Computed properties of Cs4Cd2Se3S (Cm)

This crystal was modelled from Cs2CdS2 (Ibam; itself a constructed crystal) by replacing 75% of the S by Se in an ordered pattern.

How was it computed?
The geometry is from HSE06 (420 eV cutoff) under symmetry constraints. Values from r2SCAN, the machine-learned potential MACE-MPA-0 and r2SCAN+D3(BJ)-ATM follow a separate relaxation.

Computing times, on virtual CPUs of a shared AMD EPYC server
Method | k-points | One run
HSE06 | 3×3×3 | 1.7 min on 2 CPUs
r2SCAN | 5×5×5 | 4.3 min on 1 CPU
r2SCAN+D3(BJ)-ATM | 5×5×5 | 2.3 min on 1 CPU
MACE-MPA-0 | n/a | under 1 s on 1 CPU
One run is the wall time to compute the 10-atom cell from scratch, at fixed geometry with those k-points, plus any analysis of its bands, orbitals and charges, which differs between methods. Semilocal runs correct the energies, forces and stresses of HSE06 for a coarse k-mesh, and a single run's time leaves them out.

The formation energy's elemental references include the S8 molecule.

Where are the atoms?
The crystal is monoclinic (Cm). Its primitive cell in POSCAR format:
Cs4Cd2Se3S
1.0
-3.4873 3.7439 7.1531
-3.4873 -3.7439 -7.1531
3.4873 -3.9057 7.2382
Se S Cd Cs
3 1 2 4
Direct
0.5997 0.6846 0.2843
0.3969 0.3189 0.7158
0.1005 0.8089 0.9093
0.9035 0.1863 0.0897
0.7504 0.756 0
0.244 0.2496 0
0.8569 0.6585 0.5154
0.142 0.3312 0.4733
0.6531 0.1703 0.8234
0.3531 0.8358 0.1889

What does the calculation predict?
Property | HSE06 | r2SCAN | MACE-MPA-0 | r2SCAN+D3(BJ)-ATM
Band gap (eV) | 2.93 | 2.54 | n/a | 2.60
Formation energy (eV/atom) | −1.130 | −1.223 | −1.024 | −1.234
Volume per atom (Å³) | 38.39 | 38.10 | 39.07 | 37.34
Bulk modulus (GPa) | n/a | n/a | 16 | n/a
Harmonic-mean electron mass (m_e) | n/a | 0.286 | n/a | 0.286
Shear modulus (GPa) | n/a | n/a | 6 | n/a

In HSE06 the gap is nearly direct.

What is known of its stability?
At 0 K, HSE06 finds no imaginary vibration at the zone centre.